Relaxed structures: Fm-3m Al(100) on Pm-3m ScPd3(100)

2 cells of Al(100) on 1 of ScPd3(100), with [010] along [010]; the film is strained by −0.3% and −0.3% in the plane and +0.4% along its normal. The learned potential PET-MAD placed the film on the substrate, for up to three pairs of terminations. DFT then relaxed up to 6 Å on each side of the interface, with the rest of the substrate held and the rest of the film rigid, and the same atoms of each slab alone.

The interface (12 Al, 9 Pd and 3 Sc atoms), relaxed in r2SCAN+rVV10:
24
Lattice="3.9657 0 0 0 3.9657 0 0 0 35.84" pbc="T T F"
Sc 0 0 7.119
Pd 1.977 1.98 7.123
Pd 3.964 1.98 9.04
Pd 1.982 3.965 9.04
Pd 1.982 1.984 11.032
Sc 0 3.964 11.054
Pd 1.983 0 13.012
Pd 3.965 1.983 13.012
Sc 0 0 14.917
Pd 1.982 1.983 14.984
Pd 1.983 0.001 17.022
Pd 0 1.984 17.022
Al 1.983 1.984 18.637
Al 0 0.001 18.672
Al 1.982 0.002 20.676
Al 3.965 1.985 20.676
Al 3.965 0.002 22.702
Al 1.982 1.985 22.695
Al 1.982 0.002 24.742
Al 3.965 1.985 24.742
Al 3.965 0.002 26.76
Al 1.982 1.984 26.76
Al 1.983 0 28.794
Al 0 1.983 28.794

The slab of Pm-3m ScPd3(100) alone (9 Pd and 3 Sc atoms), relaxed in r2SCAN+rVV10:
12
Lattice="3.9657 0 0 0 3.9657 0 0 0 23.04" pbc="T T F"
Sc 0 0 6.64
Pd 1.977 1.98 6.644
Pd 3.964 1.98 8.561
Pd 1.982 3.965 8.561
Pd 1.982 1.984 10.553
Sc 0 3.964 10.575
Pd 1.982 0 12.514
Pd 3.965 1.982 12.514
Pd 1.982 1.983 14.488
Sc 3.965 3.965 14.512
Pd 1.983 0 16.404
Pd 0 1.983 16.404

The strained slab of Fm-3m Al(100) alone (12 Al atoms), relaxed in r2SCAN+rVV10:
12
Lattice="3.9657 0 0 0 3.9657 0 0 0 24" pbc="T T F"
Al 3.964 0.005 6.911
Al 1.981 1.988 6.911
Al 1.981 0.005 8.923
Al 3.964 1.988 8.923
Al 3.964 0.005 10.937
Al 1.981 1.988 10.937
Al 1.981 0.005 13.012
Al 3.963 1.988 13.012
Al 3.963 0.004 15.03
Al 1.98 1.987 15.03
Al 1.982 0.003 17.064
Al 3.964 1.986 17.064

The interface (12 Al, 9 Pd and 3 Sc atoms), relaxed in r2SCAN+rVV10:
24
Lattice="3.9657 0 0 0 3.9657 0 0 0 35.84" pbc="T T F"
Pd 1.98 0.001 6.978
Pd 3.964 1.983 6.978
Sc 0 0.001 8.834
Pd 1.982 1.985 8.907
Pd 1.981 0 10.867
Pd 3.965 1.983 10.867
Pd 1.983 1.983 12.829
Sc 0 3.965 12.758
Pd 0 1.982 14.811
Pd 1.983 3.965 14.811
Sc 0.001 3.964 16.535
Pd 1.984 1.981 17.05
Al 0.002 1.981 18.794
Al 1.985 3.964 18.794
Al 1.986 1.98 20.835
Al 0.003 3.963 20.755
Al 0.004 1.98 22.798
Al 1.987 3.963 22.798
Al 1.987 1.98 24.866
Al 0.004 3.963 24.866
Al 0.004 1.98 26.884
Al 1.987 3.962 26.884
Al 1.988 1.978 28.918
Al 0.005 3.961 28.918

The slab of Pm-3m ScPd3(100) alone (9 Pd and 3 Sc atoms), relaxed in r2SCAN+rVV10:
12
Lattice="3.9657 0 0 0 3.9657 0 0 0 23.04" pbc="T T F"
Pd 1.98 0.001 6.641
Pd 3.964 1.983 6.641
Sc 0 0.001 8.497
Pd 1.982 1.985 8.57
Pd 1.981 0 10.53
Pd 3.965 1.983 10.53
Sc 3.965 0 12.473
Pd 1.982 1.983 12.479
Pd 1.982 0 14.476
Pd 3.965 1.983 14.476
Sc 3.965 0 16.297
Pd 1.982 1.983 16.399
